Relaxed point defects in Cu2ZnGeS4 (I-42m)

Each is one defect in a periodic cell, named by the atoms that it adds and removes. Nearby atoms may have rearranged, and its site needn't be the most stable one. Unless it was free, the lattice is the bulk crystal's, which may come from another functional.

One S vacancy (Cu12Ge6S23Zn6, charge -2), loosely relaxed in r2SCAN+rVV10:
47
Lattice="2.63 -7.89 -5.2907 2.63 7.89 -5.2907 7.89 -2.63 5.2907" pbc="T T T"
Cu 5.286 -2.571 -7.992
S 4.001 -3.909 -6.725
S 6.54 -1.269 -6.61
S 3.952 1.258 -6.605
Ge 5.049 -5.466 -5.254
Zn 2.65 -2.699 -5.327
Zn 7.853 -2.69 -5.289
Ge 5.235 -0.026 -5.282
Zn 3.011 -7.513 -4.639
S 6.515 -4.027 -4.001
S 11.831 -3.919 -3.993
S 9.23 -1.302 -3.953
S 6.56 1.265 -3.971
S 3.996 4.002 -3.973
S 3.964 -1.31 -3.943
Cu 4.783 -7.582 -2.855
Cu 2.908 -5.725 -2.857
Cu 7.851 -5.286 -2.69
Cu 5.261 -2.699 -2.682
Cu 5.319 2.68 -2.696
Cu 10.502 -2.679 -2.633
Cu 2.638 -0.014 -2.622
Cu 7.89 -0.026 -2.635
S 6.563 -6.682 -1.43
S 3.861 -3.991 -1.431
S 3.976 1.382 -1.443
S 9.172 1.362 -1.364
S 6.651 3.942 -1.377
S 9.132 -3.952 -1.337
S 6.576 -1.385 -1.343
S 9.278 -9.201 -1.218
S 1.312 -1.239 -1.236
Zn 5.259 -5.288 -0.072
Ge 2.63 -2.601 -0.053
Ge 7.902 -7.915 -0.021
Ge 7.883 -2.638 -0.001
Zn 5.199 0.041 -0.049
Zn 10.499 0.006 0.015
Ge 7.911 2.666 0.014
S 6.597 -3.927 1.346
S 6.597 1.333 1.315
S 9.279 -6.735 1.403
S 9.15 -1.36 1.363
S 3.795 -1.233 1.372
Cu 7.983 -5.251 2.65
Cu 5.291 -2.511 2.624
Cu 7.862 0.01 2.674

One S vacancy (Cu12Ge6S23Zn6, charge -1, atomic moments summing to 0.7 μB), loosely relaxed in r2SCAN+rVV10:
47
Lattice="2.63 -7.89 -5.2907 2.63 7.89 -5.2907 7.89 -2.63 5.2907" pbc="T T T"
Zn 5.398 0.131 -10.181
Cu 5.281 -2.692 -7.836
S 6.565 -1.175 -6.715
S 4.072 1.315 -6.721
S 4.029 -4.055 -6.53
Zn 7.889 -2.606 -5.361
Zn 2.67 -2.66 -5.298
Ge 5.264 0.017 -5.318
Zn 2.662 2.632 -5.343
Ge 5.121 -5.399 -4.906
S 9.242 -1.27 -3.972
S 3.978 3.975 -3.953
S 11.783 -4.047 -3.884
S 6.613 -3.894 -3.931
S 3.987 -1.243 -3.949
S 6.525 1.301 -3.947
Cu 4.746 -7.545 -3.194
Cu 2.973 -5.765 -3.22
Cu 7.883 -0.004 -2.659
Cu 7.889 -5.245 -2.632
Cu 5.267 -2.627 -2.638
Cu 10.52 -2.615 -2.631
Cu 2.635 0.016 -2.579
Cu 5.209 2.617 -2.592
S 6.567 -6.66 -1.431
S 3.86 -3.933 -1.425
S 9.162 1.359 -1.363
S 6.633 3.892 -1.363
S 9.21 -9.233 -1.276
S 9.177 -3.904 -1.312
S 1.304 -1.313 -1.284
S 6.605 -1.345 -1.314
S 3.842 1.398 -1.235
Ge 7.889 -7.897 -0.051
Zn 5.251 -5.261 -0.064
Ge 2.61 -2.64 -0.038
Ge 7.905 -2.61 0.02
Zn 5.221 0.024 -0.004
Ge 7.888 2.622 0.022
S 6.611 -3.923 1.336
S 9.204 -1.329 1.348
S 9.273 -6.74 1.361
S 3.78 -1.271 1.358
S 6.616 1.324 1.368
Cu 7.961 -5.292 2.611
Cu 5.244 -2.574 2.606
Cu 7.907 -0.012 2.71

One S vacancy (Cu12Ge6S23Zn6, charge -3, atomic moments summing to 0.7 μB), loosely relaxed in r2SCAN+rVV10:
47
Lattice="2.63 -7.89 -5.2907 2.63 7.89 -5.2907 7.89 -2.63 5.2907" pbc="T T T"
Zn 5.541 0.289 -10
Cu 5.266 -2.608 -7.943
S 4.006 -3.959 -6.659
S 6.538 -1.237 -6.64
S 3.972 1.248 -6.61
Zn 2.684 -2.706 -5.288
Zn 7.921 -2.59 -5.328
Ge 5.243 -0.032 -5.275
Zn 2.659 2.633 -5.271
Ge 5.143 -5.408 -5.072
S 11.773 -3.981 -3.957
S 6.653 -3.897 -3.989
S 9.274 -1.265 -3.958
S 6.556 1.267 -3.964
S 3.984 4.02 -3.966
S 3.969 -1.288 -3.902
Cu 4.755 -7.499 -3.019
Cu 2.965 -5.762 -3.024
Cu 7.843 -5.281 -2.657
Cu 5.256 -2.721 -2.661
Cu 5.281 2.67 -2.693
Cu 10.485 -2.674 -2.617
Cu 2.609 -0.007 -2.581
Cu 7.887 -0.036 -2.637
S 6.487 -6.676 -1.496
S 3.892 -4.128 -1.538
S 3.957 1.382 -1.4
S 6.643 3.929 -1.386
S 9.145 -3.965 -1.298
S 6.567 -1.383 -1.328
S 9.168 1.343 -1.345
S 9.284 -9.257 -1.221
S 1.223 -1.201 -1.234
Ge 7.928 -7.866 -0.064
Zn 5.264 -5.295 -0.113
Ge 2.655 -2.593 -0.114
Ge 7.883 -2.634 0.007
Zn 5.184 0.027 -0.027
Ge 7.878 2.636 0.02
S 6.58 -3.931 1.33
S 6.583 1.311 1.34
S 9.306 -6.715 1.431
S 9.153 -1.348 1.355
S 3.785 -1.2 1.409
Cu 5.268 -2.502 2.62
Cu 7.974 -5.259 2.651
Cu 7.855 -0.005 2.705

One Ge vacancy (Cu12Ge5S24Zn6, charge -4), relaxed in r2SCAN+rVV10:
47
Lattice="2.63 -7.89 -5.2907 2.63 7.89 -5.2907 7.89 -2.63 5.2907" pbc="T T T"
Zn 5.252 -0.006 -10.493
Cu 5.327 -2.61 -7.89
Cu 7.861 -0.066 -7.912
Cu 5.201 2.622 -7.882
S 3.969 -3.989 -6.645
S 6.481 -1.22 -6.613
S 4.034 1.228 -6.61
Zn 7.775 -2.52 -5.418
Zn 2.753 2.527 -5.403
Ge 5.254 -5.25 -5.288
Ge 10.479 0.02 -5.265
Ge 5.261 5.229 -5.282
Zn 2.724 -2.522 -5.19
Zn 7.77 2.521 -5.175
S 9.226 -1.302 -3.968
S 4.022 -1.229 -3.981
S 6.489 1.213 -3.97
S 3.986 -6.52 -3.904
S 6.547 -3.974 -3.948
S 11.781 -3.997 -3.886
S 3.976 3.967 -3.948
Cu 7.891 -5.26 -2.65
Cu 5.202 -2.604 -2.699
Cu 2.65 -0.066 -2.687
Cu 7.886 0.054 -2.7
Cu 5.311 2.592 -2.699
Cu 7.89 5.25 -2.651
Cu 10.54 -2.56 -2.597
Cu 10.522 2.621 -2.641
S 6.604 -6.613 -1.361
S 6.639 -1.367 -1.398
S 3.884 1.369 -1.385
S 9.155 -9.176 -1.311
S 3.92 -3.911 -1.328
S 9.16 -3.9 -1.347
S 1.331 -1.343 -1.303
S 9.18 1.344 -1.313
S 6.599 3.913 -1.325
Zn 5.271 0.003 -0.093
Ge 7.902 -2.61 -0.001
Ge 7.91 2.654 -0.014
S 9.18 -6.593 1.309
S 6.616 -3.911 1.325
S 3.942 -1.328 1.305
S 6.608 1.343 1.316
S 9.184 -1.338 1.353
Cu 7.878 -0.018 2.646

One Ge vacancy (Cu12Ge5S24Zn6, charge -3, atomic moments summing to 0.8 μB), relaxed in r2SCAN+rVV10:
47
Lattice="2.63 -7.89 -5.2907 2.63 7.89 -5.2907 7.89 -2.63 5.2907" pbc="T T T"
Zn 5.257 -0.007 -10.513
Cu 5.328 -2.613 -7.899
Cu 7.869 -0.062 -7.911
Cu 5.206 2.619 -7.896
S 3.96 -3.989 -6.637
S 6.495 -1.235 -6.639
S 4.036 1.238 -6.621
Zn 7.781 -2.525 -5.385
Zn 2.741 2.523 -5.372
Ge 5.258 -5.245 -5.292
Ge 10.491 0.017 -5.268
Ge 5.262 5.238 -5.28
Zn 2.711 -2.517 -5.185
Zn 7.794 2.534 -5.175
S 4.033 -1.214 -4.01
S 6.486 1.212 -3.996
S 3.991 -6.521 -3.917
S 6.541 -3.967 -3.945
S 11.774 -4.004 -3.902
S 9.221 -1.292 -3.948
S 3.984 3.96 -3.926
Cu 7.888 -5.257 -2.651
Cu 5.177 -2.594 -2.702
Cu 2.659 -0.081 -2.688
Cu 7.877 0.075 -2.704
Cu 5.328 2.583 -2.702
Cu 10.556 -2.546 -2.609
Cu 10.513 2.622 -2.643
Cu 7.888 5.246 -2.648
S 9.159 -3.897 -1.351
S 6.625 -1.363 -1.396
S 3.881 1.365 -1.383
S 9.153 -9.179 -1.312
S 6.611 -6.613 -1.348
S 3.914 -3.909 -1.318
S 1.334 -1.355 -1.307
S 9.183 1.338 -1.307
S 6.596 3.911 -1.322
Zn 5.266 0.004 -0.083
Ge 7.898 -2.609 -0.009
Ge 7.893 2.635 -0.01
S 9.178 -6.596 1.323
S 6.619 -3.904 1.328
S 3.938 -1.33 1.318
S 6.601 1.338 1.325
S 9.183 -1.347 1.354
Cu 7.881 -0.021 2.645

One interstitial S atom (Cu12Ge6S25Zn6, charge -2), loosely relaxed in r2SCAN+rVV10:
49
Lattice="2.63 -7.89 -5.2907 2.63 7.89 -5.2907 7.89 -2.63 5.2907" pbc="T T T"
Cu 5.413 -2.612 -7.944
Cu 7.937 0.463 -7.416
S 3.99 1.288 -6.697
S 4.064 -3.929 -6.65
S 6.563 -1.153 -6.64
Zn 7.969 -2.551 -5.353
Ge 5.284 -5.262 -5.289
Ge 5.215 0.021 -5.294
Zn 7.645 2.899 -5.107
Zn 2.98 7.602 -5.074
S 3.97 3.956 -4.094
S 6.61 -3.938 -4.035
S 3.951 -1.286 -3.955
S 9.305 -1.228 -4.02
S 11.806 -4.073 -3.892
S 6.474 1.284 -3.903
S 4.185 -6.59 -3.83
Cu 2.579 -5.34 -2.877
Cu 7.91 -5.204 -2.669
Cu 5.278 -2.657 -2.713
Cu 10.547 -2.602 -2.732
Cu 2.6 0 -2.651
Cu 7.921 -0.01 -2.727
Cu 5.263 2.753 -2.657
S 7.192 -8.641 -2.259
Cu 8.322 5.234 -2.06
S 3.869 -4.021 -1.568
S 1.205 -1.457 -1.595
S 9.208 -3.837 -1.367
S 6.629 -1.37 -1.427
S 9.137 1.329 -1.377
S 3.903 1.404 -1.423
S 6.702 3.876 -1.31
S 6.597 -6.011 -0.988
S 9.771 -9.257 -0.945
Ge 2.513 -2.762 -0.381
Ge 7.912 -7.887 -0.28
Zn 5.203 -0.075 -0.088
Zn 10.479 -0.043 -0.065
Zn 10.492 -5.276 -0.024
Ge 7.849 -2.632 -0.014
Ge 7.858 2.52 0.073
S 3.592 -1.388 0.832
S 9.128 -6.617 1.266
S 9.165 -1.352 1.296
S 6.472 -3.682 1.439
S 6.538 1.22 1.408
Cu 7.701 -5.306 2.4
Cu 7.962 -0.034 2.702

One interstitial S atom (Cu12Ge6S25Zn6, charge -1, atomic moments summing to 0.8 μB), loosely relaxed in r2SCAN+rVV10:
49
Lattice="2.63 -7.89 -5.2907 2.63 7.89 -5.2907 7.89 -2.63 5.2907" pbc="T T T"
Cu 5.379 -2.636 -7.955
S 6.532 -1.187 -6.651
S 3.993 1.283 -6.698
S 4.047 -3.929 -6.641
Zn 7.976 -2.535 -5.354
Ge 5.298 -5.246 -5.31
Ge 5.223 0.032 -5.297
Zn 7.644 2.905 -5.155
Zn 2.875 7.601 -5.11
S 3.979 3.971 -4.084
S 6.606 -3.935 -4.038
S 3.968 -1.272 -3.959
S 9.284 -1.233 -3.958
S 4.156 -6.613 -3.909
S 11.778 -4.072 -3.887
S 6.495 1.297 -3.925
Cu 2.599 -5.369 -2.869
Cu 10.361 2.593 -2.837
Cu 7.909 -5.192 -2.683
Cu 5.282 -2.651 -2.72
Cu 10.532 -2.615 -2.69
Cu 2.614 0.012 -2.667
Cu 7.904 0.015 -2.697
Cu 5.263 2.733 -2.67
Cu 5.298 -7.46 -2.213
S 7.14 -8.698 -2.094
Cu 8.365 5.222 -2.104
S 3.847 -3.998 -1.586
S 1.236 -1.416 -1.564
S 9.194 -3.855 -1.352
S 6.623 -1.362 -1.429
S 9.142 1.341 -1.363
S 3.904 1.402 -1.424
S 6.688 3.862 -1.314
S 6.578 -6.055 -1.058
S 9.732 -9.207 -0.99
Ge 2.522 -2.733 -0.351
Ge 7.88 -7.878 -0.172
Zn 5.201 -0.05 -0.096
Zn 10.506 -0.027 -0.064
Zn 10.497 -5.261 -0.007
Ge 7.87 -2.6 -0.029
Ge 7.855 2.525 0.065
S 3.748 -1.496 0.89
S 9.136 -6.616 1.292
S 9.177 -1.334 1.294
S 6.516 -3.728 1.393
S 6.541 1.241 1.392
Cu 7.966 -0.008 2.67

One interstitial Zn atom (Cu12Ge6S24Zn7, charge +1, atomic moments summing to 0.8 μB), relaxed in r2SCAN+rVV10:
49
Lattice="2.63 -7.89 -5.2907 2.63 7.89 -5.2907 7.89 -2.63 5.2907" pbc="T T T"
Cu 5.264 -2.593 -7.93
Cu 7.869 0.001 -7.94
S 4.005 -3.973 -6.664
S 4.008 1.281 -6.651
S 6.527 -1.254 -6.625
Ge 5.254 -5.226 -5.301
Zn 2.648 -2.688 -5.315
Zn 7.86 -2.569 -5.253
Ge 5.245 -0.004 -5.284
Zn 7.845 2.586 -5.272
Zn 2.834 2.623 -5.21
S 4.006 -6.527 -3.964
S 3.933 -1.277 -3.98
S 6.56 -3.988 -3.945
S 11.868 -3.899 -3.936
S 9.254 -1.259 -3.922
S 6.501 1.276 -3.934
S 4.03 4.052 -3.902
Cu 5.153 -2.703 -2.762
Cu 10.537 -2.61 -2.652
Cu 7.875 0.011 -2.657
Cu 2.682 -5.275 -2.634
Cu 7.827 -5.282 -2.611
Cu 2.694 -0.062 -2.56
Cu 5.286 2.662 -2.649
S 9.3 -4.061 -1.474
S 9.157 -9.139 -1.374
S 6.451 -1.325 -1.415
S 3.881 1.428 -1.39
S 6.585 -6.634 -1.337
S 3.91 -3.904 -1.331
S 1.338 -1.371 -1.349
S 9.182 1.398 -1.273
S 6.572 3.984 -1.345
Zn 5.054 0.013 -0.066
Ge 7.893 -7.875 0.003
Ge 7.858 -2.938 -0.042
Ge 2.652 -2.604 -0.002
Zn 7.877 -0.141 -0.028
Zn 0.027 0.066 -0.044
Ge 7.908 2.837 0.001
S 9.214 -6.647 1.348
S 6.612 1.401 1.266
S 9.268 -1.362 1.362
S 3.905 -1.335 1.371
S 6.497 -4.07 1.47
Cu 7.969 -5.297 2.6
Cu 5.264 -2.613 2.641
Cu 7.909 0.007 2.629

One interstitial Ge atom (Cu12Ge7S24Zn6, charge +2), relaxed in r2SCAN+rVV10:
49
Lattice="2.63 -7.89 -5.2907 2.63 7.89 -5.2907 7.89 -2.63 5.2907" pbc="T T T"
Zn 5.306 -0.021 -10.534
Cu 5.179 -2.641 -7.927
Cu 7.869 -0.039 -7.904
Cu 5.269 2.618 -7.936
S 6.443 -1.269 -6.666
S 3.937 1.237 -6.733
S 3.958 -4.029 -6.482
Zn 2.948 2.999 -5.737
Zn 7.804 -2.577 -5.316
Ge 5.188 0.013 -5.304
Ge 10.478 0 -5.271
Zn 7.85 2.587 -5.349
Ge 5.343 -5.315 -5.203
S 11.73 -3.938 -3.97
S 3.981 -1.315 -3.951
S 9.168 -1.268 -3.963
S 6.482 1.281 -3.993
S 4.062 4.093 -4.017
S 4.004 -6.554 -3.91
S 6.608 -4.009 -3.918
Cu 5.281 -2.67 -2.69
Cu 10.419 -2.632 -2.7
Cu 7.802 -0.011 -2.708
Cu 5.197 2.632 -2.742
Cu 7.943 -5.325 -2.635
Cu 2.697 -0.055 -2.592
S 9.024 1.447 -1.503
S 6.466 4.016 -1.483
S 6.615 -6.646 -1.373
S 3.912 -3.902 -1.389
S 9.14 -3.912 -1.354
S 6.592 -1.372 -1.385
S 3.915 1.374 -1.38
S 9.045 -9.311 -1.263
S 1.35 -1.364 -1.346
Ge 7.791 2.85 -0.183
Zn 5.28 0.007 -0.08
Ge 7.774 -2.712 -0.041
Ge 2.752 -2.535 -0.045
Zn 10.408 -5.211 0.069
S 6.649 1.424 1.225
S 6.549 -3.981 1.32
S 9.153 -1.575 1.34
S 3.955 -1.247 1.326
S 9.157 -6.648 1.361
Ge 9.043 0.865 1.45
Cu 5.227 -2.639 2.524
Cu 7.914 -5.261 2.628
Cu 8.225 -0.582 3.17

One interstitial Ge atom (Cu12Ge7S24Zn6, charge +1, atomic moments summing to 0.7 μB), relaxed in r2SCAN+rVV10:
49
Lattice="2.63 -7.89 -5.2907 2.63 7.89 -5.2907 7.89 -2.63 5.2907" pbc="T T T"
Zn 5.316 -0.041 -10.504
Cu 7.89 -0.047 -7.907
Cu 5.22 -2.649 -7.848
S 3.991 1.199 -6.73
S 6.478 -1.256 -6.625
S 3.984 -4.037 -6.467
Zn 2.935 2.86 -5.695
Zn 7.788 -2.572 -5.27
Ge 5.212 0.002 -5.282
Ge 10.508 -0.033 -5.267
Zn 7.869 2.577 -5.317
Ge 5.351 -5.316 -5.197
S 4.007 4.076 -4.055
S 9.21 -1.308 -3.953
S 6.5 1.27 -3.955
S 4.02 -6.558 -3.906
S 6.595 -4.011 -3.886
S 11.814 -3.934 -3.886
S 3.968 -1.304 -3.935
Cu 5.139 2.606 -2.778
Cu 5.244 -2.676 -2.678
Cu 10.442 -2.671 -2.666
Cu 7.818 -0.067 -2.705
Cu 2.651 -5.275 -2.648
Cu 7.934 -5.336 -2.608
Cu 2.628 -0.023 -2.625
Cu 10.516 2.587 -2.631
S 6.245 4.167 -1.62
S 9.09 1.294 -1.465
S 3.908 -3.922 -1.358
S 1.34 -1.371 -1.361
S 6.592 -1.413 -1.376
S 3.894 1.358 -1.384
S 9.087 -9.317 -1.278
S 6.623 -6.669 -1.341
S 9.146 -3.939 -1.335
Ge 7.765 3.027 -0.351
Zn 5.327 0.039 -0.091
Ge 7.799 -2.72 -0.016
Ge 2.727 -2.544 -0.042
Zn 10.441 -5.243 0.07
S 6.611 1.495 1.181
S 9.174 -1.492 1.268
S 3.96 -1.226 1.276
Ge 8.97 1.067 1.348
S 9.162 -6.657 1.366
S 6.559 -3.979 1.358
Cu 5.213 -2.618 2.53
Cu 8.22 -0.525 3.084

S in place of one Cu atom (Cu11Ge6S25Zn6, charge +1), loosely relaxed in r2SCAN+rVV10:
48
Lattice="2.63 -7.89 -5.2907 2.63 7.89 -5.2907 7.89 -2.63 5.2907" pbc="T T T"
Cu 5.273 -2.606 -7.918
Cu 7.742 0.061 -7.941
S 3.973 -4 -6.694
S 6.516 -1.279 -6.576
S 4.016 1.234 -6.512
Zn 2.741 -2.472 -5.451
Ge 5.332 -5.199 -5.381
Ge 10.366 -0.108 -5.401
Zn 7.879 -2.657 -5.266
Ge 5.24 -0.02 -5.198
Zn 2.65 2.577 -5.234
Ge 5.247 5.257 -5.186
Zn 7.87 2.563 -5.146
S 3.959 -6.57 -4.124
S 6.515 -3.987 -3.912
S 11.791 -3.986 -3.92
S 3.99 -1.35 -3.879
S 9.253 -1.324 -3.908
S 3.974 3.966 -3.879
S 6.554 1.208 -3.842
S 2.788 -4.878 -3.314
Cu 7.871 -5.276 -2.652
Cu 7.849 5.242 -2.661
Cu 5.289 -2.644 -2.558
Cu 10.583 -2.605 -2.576
Cu 2.647 -0.031 -2.635
Cu 7.944 -0.049 -2.586
Cu 5.286 2.618 -2.633
Cu 10.569 2.574 -2.644
S 9.132 -9.176 -1.391
S 6.535 -6.585 -1.361
S 9.123 -3.867 -1.396
S 3.925 1.329 -1.359
S 1.386 -1.406 -1.337
S 6.63 -1.353 -1.292
S 9.204 1.325 -1.308
S 6.616 3.887 -1.321
S 4.031 -3.824 -1.095
Zn 10.405 5.133 -0.111
Ge 7.893 -2.636 0.036
Zn 5.262 -0.008 0.026
Ge 7.9 2.61 0.013
S 9.067 -6.487 1.05
S 6.643 -3.939 1.402
S 9.169 -1.384 1.399
S 3.852 -1.276 1.413
S 6.607 1.35 1.358
Cu 7.866 -0.02 2.626

S in place of one Ge atom (Cu12Ge5S25Zn6, charge +2), loosely relaxed in r2SCAN+rVV10:
48
Lattice="2.63 -7.89 -5.2907 2.63 7.89 -5.2907 7.89 -2.63 5.2907" pbc="T T T"
Cu 5.284 -2.668 -7.973
Cu 7.866 -0.064 -7.913
Cu 5.233 2.59 -7.894
S 6.497 -1.304 -6.706
S 4.008 1.189 -6.685
S 3.984 -3.973 -6.619
Ge 5.254 -5.243 -5.268
Zn 7.883 -2.633 -5.284
S 5.262 -0.004 -5.284
S 11.807 -3.992 -3.965
S 3.997 3.958 -3.978
S 3.994 -6.548 -3.942
S 6.533 -3.965 -3.923
S 9.246 -1.281 -3.936
S 4.004 -1.19 -3.923
S 6.542 1.298 -3.86
Cu 5.198 -2.603 -2.693
Cu 10.516 -2.639 -2.653
Cu 7.876 0.024 -2.659
Cu 7.881 -5.259 -2.638
Cu 2.635 0.015 -2.637
Cu 5.276 2.618 -2.634
S 3.898 -3.899 -1.36
S 1.357 -1.354 -1.371
S 9.17 1.352 -1.365
S 6.621 3.909 -1.36
S 9.172 -9.148 -1.347
S 6.604 -6.628 -1.338
S 9.15 -3.912 -1.333
S 6.6 -1.36 -1.344
S 3.9 1.373 -1.313
Ge 7.905 -7.88 0.005
Zn 5.26 -5.255 -0.001
Zn 10.511 -5.256 0.003
Ge 2.632 -2.606 -0.008
Ge 7.872 -2.629 0.005
Zn 5.266 0.005 0.017
Zn 10.506 -0.027 -0.027
Ge 7.88 2.617 -0.006
S 9.168 -1.346 1.338
S 9.184 -6.62 1.379
S 6.609 -3.911 1.354
S 3.915 -1.357 1.366
S 6.609 1.359 1.357
Cu 7.887 -5.262 2.632
Cu 7.907 0.012 2.638
Cu 5.286 -2.618 2.66
Zn 7.894 -2.618 5.276

S in place of one Ge atom (Cu12Ge5S25Zn6, charge +1, atomic moments summing to 0.8 μB), loosely relaxed in r2SCAN+rVV10:
48
Lattice="2.63 -7.89 -5.2907 2.63 7.89 -5.2907 7.89 -2.63 5.2907" pbc="T T T"
Cu 5.296 -2.663 -7.966
Cu 7.9 -0.031 -7.947
Cu 5.233 2.596 -7.915
S 6.575 -1.326 -6.748
S 3.953 1.251 -6.692
S 3.985 -3.974 -6.629
Ge 5.255 -5.238 -5.273
Zn 2.63 -2.623 -5.281
Zn 7.872 -2.624 -5.303
S 5.217 -0.012 -5.295
Zn 7.88 2.617 -5.28
S 9.238 -1.281 -3.953
S 3.993 3.948 -3.976
S 3.99 -6.541 -3.948
S 6.54 -3.964 -3.931
S 11.808 -3.994 -3.95
S 3.973 -1.242 -3.888
S 6.565 1.309 -3.848
Cu 5.22 -2.623 -2.658
Cu 10.512 -2.634 -2.662
Cu 7.889 -5.256 -2.644
Cu 2.625 0.008 -2.624
Cu 7.887 0.014 -2.646
Cu 5.283 2.626 -2.632
S 1.347 -1.359 -1.351
S 9.164 1.362 -1.351
S 9.167 -9.154 -1.347
S 6.614 -6.617 -1.345
S 3.892 -3.913 -1.349
S 9.157 -3.909 -1.334
S 6.61 -1.362 -1.339
S 3.896 1.377 -1.324
S 6.623 3.916 -1.348
Zn 10.512 -10.512 -0.002
Ge 7.895 -7.884 0.001
Ge 2.631 -2.62 -0.001
Ge 7.883 -2.63 0.012
Zn 5.258 0.008 0.005
Zn 10.499 -0.017 -0.017
Ge 7.88 2.63 -0.001
S 6.613 -3.914 1.349
S 3.928 -1.363 1.349
S 6.609 1.355 1.347
S 9.177 -6.616 1.364
S 9.167 -1.347 1.352
Cu 7.888 -5.263 2.636
Cu 7.894 0.012 2.645
Cu 5.285 -2.628 2.652

Cu in place of one S atom (Cu13Ge6S23Zn6, charge -1), loosely relaxed in r2SCAN+rVV10:
48
Lattice="2.63 -7.89 -5.2907 2.63 7.89 -5.2907 7.89 -2.63 5.2907" pbc="T T T"
Cu 5.241 -2.499 -8.051
Cu 5.4 0.068 -8.048
Cu 5.248 2.469 -8.015
Cu 7.835 -0.066 -7.895
S 3.996 -3.888 -6.789
S 6.506 -1.333 -6.486
S 3.924 1.221 -6.5
Ge 5.052 -5.435 -5.413
Ge 10.534 -0.021 -5.29
Zn 7.907 -2.793 -5.206
Ge 5.232 -0.03 -5.136
Zn 3.253 -7.128 -4.909
S 11.847 -3.884 -4.147
S 6.435 -4.108 -4.021
S 3.995 4.033 -3.965
S 3.927 -1.36 -3.904
S 9.248 -1.314 -3.94
S 6.582 1.278 -3.915
Cu 7.841 -5.301 -2.708
Cu 5.244 -2.741 -2.678
Cu 10.576 -2.722 -2.668
Cu 2.631 -0.005 -2.656
Cu 5.328 2.72 -2.709
Cu 7.913 -0.043 -2.63
S 3.969 1.409 -1.493
S 6.59 -6.653 -1.369
S 3.837 -3.973 -1.389
S 9.126 -3.947 -1.385
S 6.577 -1.407 -1.391
S 9.167 1.361 -1.373
S 6.653 3.95 -1.383
S 9.285 -9.149 -1.239
S 1.329 -1.208 -1.244
Zn 10.523 -5.318 -0.083
Ge 2.612 -2.577 -0.051
Zn 5.208 0.036 -0.116
Zn 5.243 -5.264 -0.04
Ge 7.879 -2.639 -0.028
Ge 7.879 2.634 0.005
Zn 10.456 0.075 0.057
S 6.604 -3.917 1.334
S 9.143 -1.358 1.341
S 3.898 -1.292 1.326
S 6.554 1.31 1.281
S 9.207 -6.631 1.377
Cu 5.343 -2.537 2.648
Cu 7.853 0.028 2.615
Cu 7.947 -5.189 2.691

Cu in place of one S atom (Cu13Ge6S23Zn6, charge -3), loosely relaxed in r2SCAN+rVV10:
48
Lattice="2.63 -7.89 -5.2907 2.63 7.89 -5.2907 7.89 -2.63 5.2907" pbc="T T T"
Zn 5.425 0.416 -9.985
Cu 4.824 2.271 -8.134
Cu 5.166 -2.67 -8.007
Cu 8.033 -0.4 -7.7
S 4.021 -4.034 -6.604
S 6.403 -1.344 -6.602
S 3.788 1.2 -6.5
Zn 8.029 -2.535 -5.386
Zn 2.711 -2.701 -5.266
Ge 5.357 -5.39 -5.189
Ge 5.206 0 -5.235
Zn 2.583 2.711 -5.174
S 6.778 -3.851 -4.081
S 11.737 -3.96 -3.952
S 9.275 -1.199 -3.974
S 6.577 1.281 -3.979
S 3.975 4.074 -4.004
S 3.963 -1.304 -3.859
Cu 4.358 -6.294 -3.346
Cu 5.309 2.74 -2.782
Cu 7.893 -5.263 -2.72
Cu 5.282 -2.783 -2.735
Cu 10.41 -2.682 -2.653
Cu 2.57 -0.007 -2.576
Cu 7.873 -0.016 -2.619
S 4.103 -4.535 -1.911
S 6.605 -6.646 -1.454
S 4.013 1.405 -1.494
S 6.569 -1.425 -1.398
S 6.675 3.94 -1.439
S 9.139 -3.984 -1.295
S 9.145 1.367 -1.347
S 9.238 -9.199 -1.236
S 1.084 -1.017 -1.199
Ge 2.629 -2.594 -0.398
Ge 7.951 -7.822 -0.052
Zn 5.237 -5.288 -0.13
Zn 5.225 0.035 -0.086
Ge 7.858 -2.644 -0.012
Ge 7.87 2.662 0
S 3.9 -1.284 1.25
S 6.52 -3.906 1.284
S 6.606 1.306 1.308
S 9.13 -6.528 1.419
S 9.109 -1.357 1.353
Cu 5.287 -2.461 2.603
Cu 7.86 -5.093 2.729
Cu 7.852 0.002 2.694

Cu in place of one S atom (Cu13Ge6S23Zn6, charge -2, atomic moments summing to 0.7 μB), loosely relaxed in r2SCAN+rVV10:
48
Lattice="2.63 -7.89 -5.2907 2.63 7.89 -5.2907 7.89 -2.63 5.2907" pbc="T T T"
Cu 5.196 -2.622 -7.996
Cu 8.027 -0.227 -7.673
Cu 4.809 2.701 -7.656
S 4.003 -3.982 -6.647
S 6.43 -1.274 -6.629
S 3.774 1.177 -6.521
Zn 7.968 -2.569 -5.386
Ge 5.234 -5.382 -5.253
Zn 2.685 -2.668 -5.294
Ge 5.208 0.002 -5.229
Zn 2.878 -7.707 -4.997
S 6.713 -3.945 -4.119
S 11.775 -3.934 -3.974
S 9.245 -1.238 -3.953
S 3.953 4.063 -3.988
S 3.966 -1.317 -3.879
S 6.543 1.286 -3.948
Cu 4.084 -6.309 -3.494
Cu 5.3 -2.777 -2.764
Cu 7.902 -5.269 -2.726
Cu 10.409 -2.714 -2.677
Cu 5.276 2.74 -2.747
Cu 2.596 0.001 -2.607
Cu 7.85 -0.021 -2.612
S 4.276 -4.648 -1.985
S 3.955 1.415 -1.458
S 6.539 -1.421 -1.391
S 9.132 1.366 -1.356
S 6.667 3.961 -1.441
S 6.735 -6.661 -1.338
S 9.121 -3.967 -1.309
S 1.225 -1.213 -1.291
S 9.264 -9.202 -1.247
Ge 2.771 -2.678 -0.268
Zn 5.268 -5.344 -0.077
Zn 5.218 0.062 -0.065
Ge 7.983 -7.905 0.02
Ge 7.841 -2.637 -0.012
Ge 7.883 2.689 -0.026
Zn 10.454 0.078 0.109
S 6.506 -3.892 1.296
S 3.893 -1.199 1.317
S 6.635 1.342 1.29
S 9.148 -6.538 1.397
S 9.106 -1.364 1.356
Cu 5.274 -2.445 2.603
Cu 7.836 -5.153 2.674
Cu 7.859 0.014 2.674
